Relaxed point defects in Cd2Sn2SbAs3 (C2)

Each is one defect in a periodic cell, named by the atoms that it adds and removes. Nearby atoms may have rearranged, and its site needn't be the most stable one. Unless it was free, the lattice is the bulk crystal's, which may come from another functional.

One interstitial H atom (As18Cd12HSb6Sn12, charge +1), relaxed in HSE06:
49
Lattice="4.023 -9.3036 5.574 4.023 9.3036 5.574 -5.5958 0 11.1533" pbc="T T T"
As 1.565 4.319 4.027
As 1.342 -1.691 4.159
Cd -0.646 -0.076 4.853
Sb 4.007 1.445 5.579
Sb 4.015 7.636 5.584
Cd 1.879 -3.169 6.32
Cd 1.851 3.021 6.418
As -0.146 1.407 7.019
Sn 4.699 -6.505 7.612
Sn 4.683 6.029 7.748
Sn 4.69 -0.155 7.755
As 2.63 -7.884 8.374
As 2.618 -1.635 8.356
As 2.613 4.578 8.385
Sn 0.573 -6.383 8.958
Sn 0.544 -0.168 8.997
Sn 0.547 6.021 9.034
H 4.444 -3.974 9.543
As -1.447 -1.699 9.724
As 5.349 1.456 9.713
As -1.475 4.527 9.733
Cd -3.44 -0.088 10.398
Cd 3.355 3.066 10.419
Cd 2.912 -2.791 10.68
Sb 1.176 -4.836 11.178
Sb 1.227 1.432 11.163
Sb 1.216 7.643 11.179
Cd 5.916 -0.008 11.847
Cd -0.928 -3.142 11.904
Cd -0.915 3.054 11.877
As -2.853 1.356 12.557
As 3.919 4.522 12.576
As 3.935 -1.573 12.711
Sn 1.912 6.02 13.316
Sn 1.88 -6.394 13.354
Sn 1.863 -0.118 13.377
As -0.142 4.54 13.928
As -0.185 -7.858 13.959
As -0.165 -1.648 13.955
Sn -2.143 6.078 14.518
Sn -2.237 -6.371 14.565
Sn -2.236 -0.199 14.583
As 2.558 1.48 15.326
Cd 0.578 -3.139 16.001
Cd 0.561 3.089 16.026
Sb -1.565 -4.764 16.724
Cd 3.105 -0.018 17.461
As 1.108 -1.652 18.15
As 1.109 4.542 18.179

One interstitial H atom (As18Cd12HSb6Sn12, atomic moments summing to 0.6 μB), loosely relaxed in HSE06:
49
Lattice="4.023 -9.3036 5.574 4.023 9.3036 5.574 -5.5958 0 11.1533" pbc="T T T"
As 1.564 4.306 4.038
As 1.337 -1.672 4.161
Cd -0.649 -0.058 4.869
Sb 4.01 1.429 5.584
Sb 4.006 7.617 5.582
Cd 1.897 -3.157 6.305
Cd 1.862 3.017 6.419
As -0.136 1.418 7.026
Sn 4.699 -6.522 7.629
Sn 4.693 -0.161 7.768
Sn 4.686 6.029 7.765
As 2.622 -7.9 8.365
As 2.634 -1.655 8.368
As 2.611 4.577 8.388
Sn 0.569 -6.393 8.941
Sn 0.545 -0.192 8.976
Sn 0.54 6.019 9.023
H 4.438 -3.983 9.52
As -1.468 -1.688 9.727
As 5.324 1.476 9.709
As -1.495 4.543 9.736
Cd -3.459 -0.079 10.419
Cd 3.332 3.081 10.444
Cd 2.939 -2.815 10.694
Sb 1.182 -4.85 11.175
Sb 1.222 1.41 11.153
Sb 1.226 7.628 11.177
Cd 5.914 -0.002 11.817
Cd -0.912 -3.133 11.882
Cd -0.899 3.064 11.858
As -2.836 1.371 12.557
As 3.934 4.542 12.58
As 3.938 -1.562 12.713
Sn 1.908 6.015 13.332
Sn 1.876 -6.399 13.372
Sn 1.857 -0.119 13.386
As -0.144 4.53 13.931
As -0.188 -7.866 13.961
As -0.167 -1.657 13.954
Sn -2.244 -6.378 14.548
Sn -2.149 6.076 14.496
Sn -2.232 -0.199 14.571
As 2.541 1.493 15.325
Cd 0.56 -3.125 16.025
Cd 0.547 3.1 16.049
Sb -1.565 -4.788 16.725
Cd 3.131 -0.004 17.436
As 1.132 -1.625 18.144
As 1.124 4.561 18.181

One interstitial H atom (As18Cd12HSb6Sn12, charge -1), loosely relaxed in HSE06:
49
Lattice="4.023 -9.3036 5.574 4.023 9.3036 5.574 -5.5958 0 11.1533" pbc="T T T"
As 1.37 -1.673 4.114
As 1.314 4.539 4.134
Cd -0.479 0.101 4.808
Cd 1.866 -3.144 6.295
Cd 1.849 3.054 6.308
As -0.163 1.504 7.015
Sn 4.689 -6.333 7.7
Sn 4.702 6.041 7.706
Sn 4.655 -0.137 7.763
As 2.632 -7.818 8.31
As 2.597 4.627 8.33
As 2.614 -1.648 8.355
Sn 0.545 -0.156 8.894
Sn 0.57 -6.357 9.001
Sn 0.658 6.221 9.059
As -1.465 -1.636 9.714
As 5.282 1.494 9.724
Cd -3.505 -0.007 10.299
Cd 3.293 -3.17 10.421
Cd 3.314 3.162 10.415
As -1.262 5.095 10.433
Sb 1.22 1.436 11.082
Sb 1.268 -4.886 11.229
Sb 1.397 7.833 11.188
H -0.789 6.029 11.547
Cd -0.853 -3.194 11.791
Cd 5.881 -0.016 11.839
Cd -0.895 2.973 12.001
As -2.957 1.409 12.541
As 3.91 -1.657 12.56
As 3.895 4.555 12.599
Sn 1.899 -0.135 13.269
Sn 1.888 6.081 13.304
Sn 1.94 -6.226 13.648
As -0.197 -7.841 13.812
As -0.184 -1.604 13.832
As -0.147 4.578 13.999
Sn -2.24 -6.44 14.54
Sn -2.236 -0.158 14.526
Sn -2.258 6.027 14.555
As 2.559 1.433 15.264
Cd 0.418 -3.008 15.95
Cd 0.607 3.08 16.042
Sb -1.601 -4.767 16.667
Sb -1.574 1.452 16.71
Sb -1.585 7.658 16.706
Cd 3.071 -0.1 17.41
As 1.042 -1.656 18.175
As 1.145 4.542 18.185
